Relaxed structures from a DFT study of these cases:
- tricarbonyl(cycloheptatriene)molybdenum adsorbed on a full inhibitor layer of butylphosphonic acid (bound by BuPO3H2 + OH* → PC4H10O3* + H2O; 3.4 per nm²) on amorphous SiO2 with 4.1 OH per nm²
- the reaction [C4H10O3P]* + Mo(cht)(CO)3 → [C4H10O3P]Mo(cht)(CO)2* + CO (Mo(cht)(CO)3 = tricarbonyl(cycloheptatriene)molybdenum) at a full inhibitor layer of butylphosphonic acid (bound by BuPO3H2 + OH* → PC4H10O3* + H2O; 3.4 per nm²) on amorphous SiO2 with 4.1 OH per nm²
- the reaction O-H* + Mo(cht)(CO)3 → O-Mo(CO)3(cht·H)* (Mo(cht)(CO)3 = tricarbonyl(cycloheptatriene)molybdenum) at a full inhibitor layer of butylphosphonic acid (bound by BuPO3H2 + OH* → PC4H10O3* + H2O; 3.4 per nm²) on amorphous SiO2 with 4.1 OH per nm²
- the reaction Mo(cht)(CO)3 → Mo(cht)(CO)2* + CO (Mo(cht)(CO)3 = tricarbonyl(cycloheptatriene)molybdenum) at a full inhibitor layer of butylphosphonic acid (bound by BuPO3H2 + OH* → PC4H10O3* + H2O; 3.4 per nm²) on amorphous SiO2 with 4.1 OH per nm²
- tricarbonyl(cycloheptatriene)molybdenum adsorbed on a full inhibitor layer of butylphosphonic acid (bound by BuPO3H2 + OH* → PC4H10O3* + H2O; 3.4 per nm²), less one molecule per cell, on amorphous SiO2 with 4.1 OH per nm²
- the reaction O-H* + Mo(cht)(CO)3 → O-Mo(CO)3(cht·H)* (Mo(cht)(CO)3 = tricarbonyl(cycloheptatriene)molybdenum) at a full inhibitor layer of butylphosphonic acid (bound by BuPO3H2 + OH* → PC4H10O3* + H2O; 3.4 per nm²), less one molecule per cell, on amorphous SiO2 with 4.1 OH per nm²
- the reaction [C4H10O3P]* + Mo(cht)(CO)3 → [C4H10O3P]Mo(cht)(CO)2* + CO (Mo(cht)(CO)3 = tricarbonyl(cycloheptatriene)molybdenum) at a full inhibitor layer of butylphosphonic acid (bound by BuPO3H2 + OH* → PC4H10O3* + H2O; 3.4 per nm²), less one molecule per cell, on amorphous SiO2 with 4.1 OH per nm²
- the reaction Mo(cht)(CO)3 → Mo(cht)(CO)2* + CO (Mo(cht)(CO)3 = tricarbonyl(cycloheptatriene)molybdenum) at a full inhibitor layer of butylphosphonic acid (bound by BuPO3H2 + OH* → PC4H10O3* + H2O; 3.4 per nm²), less one molecule per cell, on amorphous SiO2 with 4.1 OH per nm²

They can include metastable forms and reference structures, such as a clean host or a free molecule. Learned potentials proposed many of the starting structures, and made any amorphous part.

A slab (C20H57O70P5Si29), relaxed in r2SCAN+rVV10 with the first 34 atoms held:
181
Lattice="12.0481 0 0 -0.1842 12.0409 0 0 0 30" pbc="T T F"
H 6.495 8.504 6
H 1.397 2.37 6.221
H 5.891 4.253 6.189
H 11.44 11.547 6.236
O 0.269 11.591 6.618
O 0.771 2.226 6.933
O 8.161 3.645 7.092
H 10.633 4.226 7.212
Si 6.606 3.958 7.436
Si 6.571 8.685 7.449
Si 0.771 0.764 7.654
O 7.192 10.182 7.744
H 2.94 4.14 7.884
Si 9.444 3.98 8.027
O 5.941 2.668 8.148
O 7.549 7.546 8.092
O 5.076 8.57 8.086
O 2.237 0.405 8.21
O 6.488 5.182 8.481
O 9.145 0.083 8.704
O 11.695 0.874 8.784
O 9.067 5.368 8.81
O 3.884 10.753 8.875
O 9.703 2.679 8.951
Si 7.654 6.183 8.968
Si 7.948 10.878 9.001
Si 3.326 0.06 9.346
Si 10.2 1.178 9.301
Si 4.285 9.267 9.312
O 8.806 9.659 9.647
O 2.968 8.441 9.835
O 6.863 11.426 10.101
O 5.329 9.28 10.562
O 2.308 11.819 10.685
Si 2.957 4.293 9.339
O 2.963 5.89 9.472
O 4.475 1.159 9.658
Si 5.34 2.527 9.656
O 4.328 3.732 9.984
O 1.733 3.628 10.179
O 7.341 6.467 10.529
Si 2.848 7.025 10.583
O 6.518 2.671 10.767
O 10.28 1.057 10.904
Si 9.256 9.514 11.206
O 1.416 6.821 11.328
O 10.744 10.041 11.466
O 4.157 7.016 11.557
O 11.717 3.151 11.678
Si 1.277 3.3 11.71
O 9.028 8.011 11.749
Si 7.133 11.482 11.694
O 9.018 3.149 11.778
Si 4.98 8.388 11.91
Si 10.393 2.266 12
Si 7.549 2.497 12.003
Si 7.696 7.108 11.96
Si 2.046 0.322 12.14
O 7.785 0.9 12.145
O 8.288 10.451 12.084
O 2.058 1.955 12.212
O 0.351 11.897 12.357
O 6.423 7.974 12.52
O 1.65 4.588 12.673
O 5.91 11.053 12.672
Si 1.153 6.136 12.778
Si 11.437 10.69 12.786
O 3.959 9.19 12.878
O 8.029 5.985 13.07
O 2.819 11.61 13.22
O 0.295 9.433 13.303
O 11.672 6.176 13.368
O 10.508 1.694 13.467
O 6.989 2.961 13.457
O 1.902 7.19 13.788
Si 3.376 10.272 13.932
O 10.402 11.283 13.87
Si 1.134 8.536 14.342
Si 5.955 11.282 14.277
O 6.237 0.776 14.558
Si 8.358 5.959 14.646
Si 10.132 0.649 14.709
O 5.161 5.644 14.697
Si 7.207 2.047 14.795
H 4.625 4.865 14.93
Si 11.251 6.595 14.89
O 2.293 9.522 14.896
O 4.612 10.668 14.899
O 9.661 6.922 14.961
O 7.243 10.497 14.965
O 8.671 1.437 15.056
O 8.559 4.472 15.174
O 1.713 1.022 15.433
O 0.027 7.925 15.378
O 7.186 6.812 15.451
H 5.115 8.62 15.542
H 2.642 1.146 15.784
O 11.312 1.168 15.76
O 11.628 5.377 15.892
P 5.769 6.375 15.965
H 3.786 7.579 16.006
H 8.898 8.547 15.951
O 9.385 11.424 16.006
O 6.45 2.677 16.12
H 9.051 4.334 16.056
P 8.156 10.599 16.236
O 4.246 1.239 16.348
C 4.818 7.851 16.252
H -0.058 10.655 16.264
P 0.591 0.907 16.526
O 4.205 3.736 16.549
O 8.516 9.129 16.635
P 5.02 2.416 16.803
H 4.757 4.504 16.944
C 0.353 11.244 17.088
O 5.803 5.532 17.19
H 1.381 10.903 17.244
O 9.882 4.244 17.333
P 11.177 4.973 17.382
H 4.07 10.318 17.406
H 7.515 0.288 17.514
H 6.169 11 17.505
C 7.231 11.242 17.616
O 0.769 1.84 17.674
H 10.35 7.158 17.733
C 4.904 8.338 17.699
H 0.482 3.224 17.812
H 2.893 9.083 17.779
H 5.922 8.683 17.91
O 0.33 4.244 18.001
C 3.9 9.436 18.033
H -0.003 7.031 18.198
C 11.074 6.53 18.266
H 10.73 11.79 18.34
H 4.738 7.487 18.365
H 11.121 10.08 18.379
C 11.565 11.082 18.363
C 5.384 2.392 18.557
H 6.213 1.706 18.739
H 5.738 3.391 18.833
C 7.768 10.778 18.978
H 8.861 10.781 18.977
H 3.872 0.953 19.063
H 3.288 2.595 19.058
H 7.467 9.739 19.143
C 4.142 1.975 19.349
H 1.082 0.191 19.53
C 3.961 9.805 19.509
C 0.327 11.305 19.634
C 10.639 6.364 19.721
H 1.054 10.491 19.736
H 3.332 10.666 19.739
H 9.698 5.807 19.755
H 4.982 10.052 19.807
H 9.732 8.305 19.863
H 7.91 0.605 20.037
H 6.189 11.804 20.024
H 3.634 8.972 20.136
C 7.269 11.654 20.122
H 11.38 5.762 20.255
C 10.469 7.709 20.416
H 11.413 8.263 20.358
H 10.988 0.178 20.807
C 4.334 2.054 20.859
C 11.499 11.377 20.875
H 10.909 10.465 20.992
H 5.219 1.477 21.149
H 4.54 3.091 21.144
H 2.214 2.081 21.303
H 2.942 0.482 21.4
C 7.58 11.048 21.482
C 3.112 1.541 21.61
H 7.068 10.091 21.606
H 8.651 10.87 21.594
H 0.043 11.508 21.783
H 9.089 7.032 21.941
C 10.037 7.569 21.869
H 9.907 8.542 22.346
H 7.265 11.704 22.295
H 10.778 7.011 22.445
H 3.223 1.654 22.689

A slab (C30H65MoO73P5Si29), relaxed in r2SCAN+rVV10 with the first 34 atoms held:
203
Lattice="12.0481 0 0 -0.1842 12.0409 0 0 0 32.5" pbc="T T F"
H 6.495 8.504 6
H 1.397 2.37 6.221
H 5.891 4.253 6.189
H 11.44 11.547 6.236
O 0.269 11.591 6.618
O 0.771 2.226 6.933
O 8.161 3.645 7.092
H 10.633 4.226 7.212
Si 6.606 3.958 7.436
Si 6.571 8.685 7.449
Si 0.771 0.764 7.654
O 7.192 10.182 7.744
H 2.94 4.14 7.884
Si 9.444 3.98 8.027
O 5.941 2.668 8.148
O 7.549 7.546 8.092
O 5.076 8.57 8.086
O 2.237 0.405 8.21
O 6.488 5.182 8.481
O 9.145 0.083 8.704
O 11.695 0.874 8.784
O 9.067 5.368 8.81
O 3.884 10.753 8.875
O 9.703 2.679 8.951
Si 7.654 6.183 8.968
Si 7.948 10.878 9.001
Si 3.326 0.06 9.347
Si 10.2 1.178 9.301
Si 4.285 9.267 9.312
O 8.806 9.659 9.647
O 2.968 8.441 9.835
O 6.863 11.426 10.101
O 5.329 9.28 10.562
O 2.308 11.819 10.685
Si 2.948 4.295 9.329
O 2.997 5.891 9.446
O 4.484 1.153 9.661
Si 5.34 2.53 9.663
O 4.3 3.712 9.99
O 1.689 3.671 10.15
O 7.353 6.446 10.536
Si 2.855 7.022 10.555
O 6.499 2.712 10.798
O 10.242 1.018 10.901
O 1.393 6.846 11.234
Si 9.206 9.501 11.218
O 10.701 10.035 11.427
O 4.139 7.014 11.557
O 11.692 3.083 11.67
Si 1.235 3.313 11.673
Si 7.097 11.501 11.705
O 9.035 3.138 11.763
O 8.995 8.001 11.785
Si 4.986 8.376 11.906
Si 10.37 2.209 12.009
Si 7.554 2.534 12.02
Si 7.69 7.044 11.996
Si 2.006 0.373 12.1
O 8.252 10.46 12.098
O 7.744 0.928 12.152
O 2.084 2.003 12.155
O 0.271 12.03 12.234
O 6.421 7.945 12.521
O 1.503 4.632 12.625
Si 1.008 6.18 12.652
Si 11.47 10.734 12.662
O 5.864 11.107 12.684
O 3.953 9.214 12.836
O 0.524 9.573 13.01
O 7.999 5.878 13.083
O 11.483 6.388 13.071
O 2.68 11.62 13.231
O 10.46 1.619 13.479
O 7.118 3.064 13.51
O 1.76 7.158 13.737
Si 3.327 10.28 13.875
O 10.489 11.21 13.853
H 4.048 5.571 14.089
O 4.934 5.957 14.135
Si 1.099 8.603 14.156
Si 5.812 11.444 14.283
O 6.025 0.978 14.39
Si 11.056 6.877 14.576
Si 10.059 0.52 14.679
Si 8.325 5.859 14.692
Si 7.187 2.039 14.781
O 9.468 7.104 14.762
O 2.294 9.446 14.829
O 4.488 10.769 14.869
O 8.576 1.257 14.982
O 1.31 1.952 15.039
O 11.836 8.23 15.043
O 7.07 10.716 15.033
H 1.527 2.957 15.241
H 0.949 11.215 15.27
O 6.961 6.459 15.415
O 8.925 4.644 15.506
H 5.224 8.57 15.477
O 1.682 4.344 15.635
O 11.581 5.734 15.581
P 5.424 6.223 15.624
H 8.834 8.484 15.579
H 3.711 7.769 15.828
O 11.13 1.079 15.851
O 9.341 11.288 15.932
C 4.768 7.808 16.112
P 0.594 1.188 16.163
O 6.647 2.618 16.232
O 4.119 2.695 16.202
H 4.248 3.681 16.217
P 8.086 10.497 16.193
O 8.327 8.969 16.269
C 1.092 11.612 16.275
H 2.173 11.725 16.418
P 0.618 4.997 16.455
O 5.038 5.138 16.555
O 5.271 0.544 16.956
P 5.321 2.018 16.953
H 1.949 6.888 16.987
H 0.866 9.672 17.117
O 11.739 4.049 17.232
H 11.441 10.605 17.168
H 4.175 10.197 17.338
C 0.475 10.675 17.316
H 9.905 2.821 17.366
O 0.745 1.862 17.543
H 8.517 1.862 17.502
H 0.299 2.801 17.548
Mo 9.624 4.957 17.606
C 1.327 6.201 17.571
C 4.895 8.166 17.592
C 10.034 6.833 17.81
H 5.94 8.387 17.826
H 2.954 9.045 17.829
H 6.383 10.5 17.827
C 7.407 10.873 17.79
H 7.321 11.96 17.848
H 0.519 6.793 18.007
O 10.339 7.927 18.04
C 3.999 9.337 17.992
C 9.211 2.416 18.141
H 3.101 5.18 18.248
C 7.942 5.778 18.154
H 4.643 7.291 18.199
H 10.48 0.716 18.369
H 7.451 3.586 18.424
C 5.273 2.615 18.645
O 7.023 6.28 18.638
H 5.375 3.702 18.692
C 2.153 5.526 18.673
H 8.312 9.223 18.85
H 9.317 10.646 18.768
C 0.804 11.053 18.756
H 1.864 11.321 18.812
H 3.135 2.772 18.918
C 8.421 3.468 18.886
C 8.285 10.312 18.916
H 3.732 1.128 18.958
C 9.976 1.431 19.02
H 1.624 4.641 19.046
H 0.258 11.953 19.039
H 6.112 2.158 19.178
C 3.956 2.15 19.284
C 10.498 5.219 19.342
H 2.797 7.418 19.449
C 4.208 9.746 19.446
H 1.075 9.038 19.504
H 9.205 0.881 19.571
H 5.147 10.285 19.566
H 11.487 9.653 19.696
C 0.493 9.933 19.736
C 2.407 6.474 19.838
H 3.414 10.403 19.803
H 11.974 1.71 19.944
C 10.929 1.985 20.029
H 4.242 8.877 20.109
C 8.294 3.503 20.337
O 11.032 5.531 20.316
H 1.451 6.711 20.317
C 7.817 10.723 20.312
H 7.494 11.771 20.31
H 4.34 5.671 20.399
H 6.935 10.139 20.585
H 7.351 3.926 20.679
C 4.004 2.182 20.806
H 0.724 10.224 20.763
C 3.375 5.901 20.86
H 2.284 0.893 21.089
H 1.904 2.615 21.116
C 10.532 2.696 21.095
H 4.35 3.165 21.143
H 9.779 11.144 21.133
H 4.75 1.459 21.155
C 9.192 3.186 21.301
H 2.98 4.979 21.293
C 2.646 1.871 21.42
H 9.245 9.48 21.365
C 8.909 10.519 21.352
H 3.554 6.601 21.679
H 11.263 2.946 21.859
H 8.903 3.398 22.326
H 8.56 10.773 22.354
H 2.685 1.862 22.511

A slab (C20H57O70P5Si29), relaxed in r2SCAN+rVV10 with the first 34 atoms held:
181
Lattice="12.0481 0 0 -0.1842 12.0409 0 0 0 30" pbc="T T F"
H 6.495 8.504 6
H 1.397 2.37 6.221
H 5.891 4.253 6.189
H 11.44 11.547 6.236
O 0.269 11.591 6.618
O 0.771 2.226 6.933
O 8.161 3.645 7.092
H 10.633 4.226 7.212
Si 6.606 3.958 7.436
Si 6.571 8.685 7.449
Si 0.771 0.764 7.654
O 7.192 10.182 7.744
H 2.94 4.14 7.884
Si 9.444 3.98 8.027
O 5.941 2.668 8.148
O 7.549 7.546 8.092
O 5.076 8.57 8.086
O 2.237 0.405 8.21
O 6.488 5.182 8.481
O 9.145 0.083 8.704
O 11.695 0.874 8.784
O 9.067 5.368 8.81
O 3.884 10.753 8.875
O 9.703 2.679 8.951
Si 7.654 6.183 8.968
Si 7.948 10.878 9.001
Si 3.326 0.06 9.346
Si 10.2 1.178 9.301
Si 4.285 9.267 9.312
O 8.806 9.659 9.647
O 2.968 8.441 9.835
O 6.863 11.426 10.101
O 5.329 9.28 10.562
O 2.308 11.819 10.685
Si 2.997 4.296 9.326
O 3.004 5.89 9.47
O 4.475 1.16 9.662
Si 5.359 2.517 9.667
O 4.358 3.734 9.99
O 1.763 3.61 10.125
O 7.297 6.476 10.509
Si 2.847 7.026 10.574
O 6.522 2.643 10.803
O 10.319 1.086 10.906
Si 9.18 9.481 11.221
O 1.396 6.826 11.273
O 10.655 10.04 11.479
O 11.706 3.245 11.562
Si 1.268 3.317 11.642
O 4.125 7.034 11.584
O 9.004 7.966 11.748
Si 7.092 11.485 11.713
O 9.032 3.148 11.821
Si 4.976 8.39 11.92
Si 10.44 2.322 11.965
Si 7.58 2.443 12.021
Si 7.666 7.069 11.956
Si 1.996 0.315 12.114
O 7.909 0.866 12.064
O 8.152 10.352 12.103
O 1.987 1.95 12.178
O 0.301 11.874 12.294
O 6.408 7.945 12.531
O 1.653 4.596 12.603
Si 1.126 6.135 12.715
O 5.849 11.306 12.748
Si 11.436 10.64 12.755
O 3.996 9.25 12.88
O 7.991 5.879 12.982
O 0.334 9.4 13.196
O 2.718 11.619 13.245
O 11.638 6.164 13.266
O 10.77 1.764 13.434
O 7.027 2.787 13.513
O 1.875 7.159 13.748
Si 3.336 10.285 13.937
O 10.449 11.23 13.902
H 2.836 3.696 14.338
H 4.533 4.71 14.303
O 5.059 5.523 14.33
Si 1.106 8.504 14.295
Si 5.891 11.351 14.388
Si 10.295 0.667 14.533
Si 8.48 5.601 14.49
H 1.829 1.469 14.637
O 9.177 4.171 14.622
O 8.746 1.027 14.77
Si 11.229 6.549 14.803
Si 7.398 1.906 14.853
O 9.617 6.749 14.896
O 2.252 9.492 14.863
O 7.089 10.37 14.895
O 4.499 10.76 14.942
O 6.209 0.796 14.952
H 4.077 2.611 15.019
C 3.116 3.102 15.209
O -0.07 7.932 15.265
H 5.231 8.074 15.366
C 2.039 2.079 15.518
O 7.235 5.868 15.511
H 9.504 4.007 15.57
H 1.11 2.606 15.75
H 8.783 8.129 15.725
O 11.773 5.379 15.786
P 5.679 5.787 15.769
O 11.165 0.92 15.878
H 3.247 3.778 16.055
H 1.205 11.401 16.054
O 7.341 2.817 16.184
C 5.184 7.427 16.247
O 8.043 8.492 16.249
P 7.833 10.048 16.259
O 9.11 10.791 16.324
H 3.425 0.739 16.466
H 3.122 6.754 16.458
C 2.44 1.169 16.67
O 5.288 4.788 16.778
H 3.382 8.45 16.814
C 1.448 0.034 16.914
C 3.815 7.454 16.942
H 5.956 7.773 16.935
O 9.99 4.093 17.025
P 11.24 4.877 17.221
P 11.836 0.591 17.282
H 5.731 9.855 17.339
H 5.094 3.218 17.357
H 10.106 11.112 17.353
H 2.549 1.759 17.584
C 6.687 10.327 17.581
H 6.546 11.414 17.618
O 5.415 2.355 17.714
P 6.995 2.402 17.706
H 10.15 6.914 17.678
O 0.375 4.115 17.837
H 1.569 11.464 17.768
O 10.909 11.42 17.895
H 0.16 3.077 17.984
H 11.879 7.024 17.996
O 7.581 1.113 18.099
H 7.605 4.679 18.054
C 10.997 6.394 18.143
O 11.849 1.773 18.182
C 3.909 7.14 18.433
H 4.434 6.193 18.571
C 7.512 3.805 18.701
H 1.964 6.235 18.696
H 4.523 7.913 18.912
H 1.974 7.994 18.918
H 7.351 8.762 18.924
C 7.236 9.854 18.928
H 8.516 3.559 19.053
C 2.541 7.074 19.094
H 8.235 10.279 19.08
H 5.57 4.335 19.468
C 10.728 6.193 19.632
H 9.868 5.529 19.766
C 6.56 4.09 19.863
H 9.603 8.01 19.852
H 5.327 9.895 19.919
H 11.586 5.691 20.09
H 7.265 6.107 20.102
C 6.341 10.275 20.086
H 6.27 11.366 20.09
H 2.622 6.937 20.173
H 11.316 8.192 20.157
C 10.463 7.525 20.327
H 6.433 3.192 20.477
C 7.053 5.236 20.737
H 8.006 4.954 21.196
H 5.114 5.965 21.371
H 6.952 8.678 21.421
C 6.872 9.769 21.42
H 7.867 10.173 21.619
C 6.05 5.619 21.816
C 10.211 7.379 21.82
H 9.333 6.76 22.011
H 6.222 10.057 22.247
H 11.063 6.911 22.318
H 10.041 8.35 22.289
H 5.817 4.763 22.453
H 6.43 6.417 22.457

A slab (C30H65MoO73P5Si29), relaxed in r2SCAN+rVV10 with the first 34 atoms held:
203
Lattice="12.0481 0 0 -0.1842 12.0409 0 0 0 32.5" pbc="T T F"
H 6.495 8.504 6
H 1.397 2.37 6.221
H 5.891 4.253 6.189
H 11.44 11.547 6.236
O 0.269 11.591 6.618
O 0.771 2.226 6.933
O 8.161 3.645 7.092
H 10.633 4.226 7.212
Si 6.606 3.958 7.436
Si 6.571 8.685 7.449
Si 0.771 0.764 7.654
O 7.192 10.182 7.744
H 2.94 4.14 7.884
Si 9.444 3.98 8.027
O 5.941 2.668 8.148
O 7.549 7.546 8.092
O 5.076 8.57 8.086
O 2.237 0.405 8.21
O 6.488 5.182 8.481
O 9.145 0.083 8.704
O 11.695 0.874 8.784
O 9.067 5.368 8.81
O 3.884 10.753 8.875
O 9.703 2.679 8.951
Si 7.654 6.183 8.968
Si 7.948 10.878 9.001
Si 3.326 0.06 9.347
Si 10.2 1.178 9.301
Si 4.285 9.267 9.312
O 8.806 9.659 9.647
O 2.968 8.441 9.835
O 6.863 11.426 10.101
O 5.329 9.28 10.562
O 2.308 11.819 10.685
Si 2.984 4.297 9.327
O 2.963 5.889 9.489
O 4.472 1.164 9.664
Si 5.349 2.527 9.661
O 4.352 3.746 9.985
O 1.76 3.576 10.111
O 7.308 6.474 10.511
Si 2.834 7.032 10.591
O 6.516 2.672 10.793
O 10.316 1.091 10.907
Si 9.193 9.495 11.221
O 1.392 6.839 11.316
O 10.666 10.054 11.496
O 11.717 3.248 11.568
Si 1.284 3.309 11.639
O 4.129 7.034 11.581
O 9.017 7.981 11.741
Si 7.089 11.487 11.715
O 9.029 3.159 11.812
Si 4.986 8.386 11.917
Si 10.441 2.336 11.953
Si 7.574 2.461 12.002
Si 7.687 7.074 11.953
Si 2.009 0.305 12.122
O 7.878 0.885 12.059
O 8.173 10.376 12.103
O 1.995 1.937 12.175
O 0.319 11.856 12.341
O 6.421 7.94 12.526
O 1.694 4.586 12.579
Si 1.159 6.114 12.757
Si 11.433 10.634 12.792
O 5.863 11.278 12.76
O 4.005 9.244 12.878
O 8.056 5.89 12.972
O 2.749 11.61 13.236
O 0.292 9.378 13.263
O 10.748 1.775 13.423
O 11.696 6.087 13.38
O 7.001 2.835 13.491
H 5.709 4.373 13.753
O 1.905 7.165 13.766
Si 3.353 10.275 13.942
O 10.442 11.246 13.934
O 5.314 5.23 13.994
Si 1.118 8.491 14.334
H 1.329 2.46 14.419
Si 5.892 11.354 14.401
Si 10.244 0.691 14.513
Si 8.515 5.636 14.498
O 9.189 4.191 14.643
O 8.687 1.026 14.711
Si 7.352 1.919 14.834
H 4.29 7.423 14.76
O 6.153 0.829 14.9
H 3.396 3.797 14.91
Si 11.254 6.525 14.897
O 9.643 6.777 14.919
O 2.269 9.487 14.867
O 7.103 10.421 14.951
O 4.507 10.749 14.955
H 1.09 11.873 15.128
H 1.974 4.807 15.166
O -0.016 7.894 15.336
C 1.631 2.679 15.446
H 3.277 1.283 15.458
C 2.497 3.918 15.514
P 5.66 5.668 15.485
O 7.236 5.897 15.475
H 9.434 4.026 15.61
C 4.873 7.267 15.671
H 5.658 8.025 15.694
H 8.754 8.144 15.763
O 11.018 1.01 15.908
C 2.37 1.486 16.038
H 0.706 2.858 15.994
O 11.69 5.381 15.959
C 1.536 0.212 16.12
O 7.321 2.82 16.166
O 8.006 8.5 16.277
P 7.813 10.059 16.33
O 9.084 10.81 16.437
H 2.803 4.108 16.544
O 5.252 4.711 16.521
H 1.895 11.453 16.626
H 3.137 6.642 16.797
C 3.951 7.368 16.9
H 3.49 8.362 16.868
P 12.036 0.443 16.978
H 2.71 1.737 17.047
O 9.797 4.2 17.128
H 10.385 10.887 17.112
H 4.973 3.203 17.189
P 11.074 4.917 17.371
H 5.742 9.694 17.401
O 11.352 11.075 17.384
O 5.28 2.335 17.55
C 6.64 10.275 17.635
H 6.387 11.34 17.649
P 6.855 2.385 17.659
H 10.361 7.137 17.764
O 0.143 4.083 18.044
O 7.411 1.081 18.051
O 0.105 1.428 18.102
H 0.047 3.089 18.071
H 7.173 4.683 18.169
C 10.971 6.42 18.328
C 4.616 7.174 18.261
H 5.504 7.812 18.333
H 3.372 11.394 18.33
H 4.963 6.144 18.352
H -0.063 6.831 18.378
C 7.294 3.75 18.724
H 1.262 10.407 18.757
H 8.354 3.636 18.952
H 7.45 8.806 19.008
C 7.24 9.882 18.99
H 8.196 10.399 19.12
O 3.014 4.05 19.247
H 3.289 8.518 19.345
C 2.922 11.617 19.292
C 2.467 3.042 19.438
H 2.794 6.815 19.37
C 3.655 7.488 19.399
H 4.566 1.09 19.564
H 9.36 5.866 19.646
C 1.656 11.028 19.556
H 5.388 3.865 19.735
C 10.394 6.217 19.729
Mo 1.606 1.33 19.884
C 6.443 3.754 19.996
H 9.885 8.291 20.017
H 5.316 9.839 19.959
C 3.786 0.546 20.088
C 9.664 0.664 20.121
C 6.314 10.252 20.141
H 10.951 5.432 20.25
H 6.198 11.34 20.155
H 6.807 5.83 20.402
H 4.136 7.358 20.371
O 9.304 1.66 20.507
H 6.543 2.791 20.512
C 10.437 7.505 20.546
H 11.814 10.876 20.525
H 11.475 7.851 20.613
C 0.777 11.251 20.636
C 0.425 2.527 20.858
C 6.845 4.876 20.945
H 7.886 4.737 21.256
C 3.487 0.938 21.387
O 11.794 3.233 21.49
H 6.916 8.667 21.491
C 6.842 9.758 21.479
C 1.294 0.059 21.727
H 7.84 10.157 21.679
H 4.038 1.783 21.783
H 4.897 5.09 21.87
H 8.818 7.009 21.899
C 9.865 7.316 21.943
C 5.939 4.945 22.167
C 2.68 0.09 22.329
H 6.19 10.058 22.3
H 0.474 0.316 22.389
H 10.414 6.543 22.486
H 9.918 8.239 22.523
H 2.924 11.129 22.469
H 5.993 4.019 22.743
H 6.219 5.765 22.83
H 2.639 0.57 23.307
